Relaxed crystal structures

MgSc2S4 (Cmmm), relaxed in r2SCAN:
{"group": "Cmmm", "cell": {"a": 7.486, "b": 10.032, "c": 3.719}, "sites": [["Mg", "2a", 0, 0, 0], ["Sc", "4f", 0.25, 0.25, 0.5], ["S", "4h", 0.235, 0, 0.5], ["S", "4i", 0, 0.258, 0]]}

MgSc2S4 (P2/m), relaxed in r2SCAN:
{"group": "P2/m", "cell": {"a": 6.325, "b": 3.708, "c": 6.34, "beta": 107.64}, "sites": [["Sc", "1a", 0, 0, 0], ["Sc", "1e", 0.5, 0.5, 0], ["Mg", "1f", 0, 0.5, 0.5], ["S", "2n", 0.2383, 0.5, 0.2369], ["S", "2m", 0.7443, 0, 0.2478]]}

Ca2ScS4 (Cmmm), relaxed in r2SCAN:
{"group": "Cmmm", "cell": {"a": 7.964, "b": 11.169, "c": 3.946}, "sites": [["Sc", "2a", 0, 0, 0], ["Ca", "4f", 0.25, 0.25, 0.5], ["S", "4h", 0.2098, 0, 0.5], ["S", "4i", 0, 0.2329, 0]]}
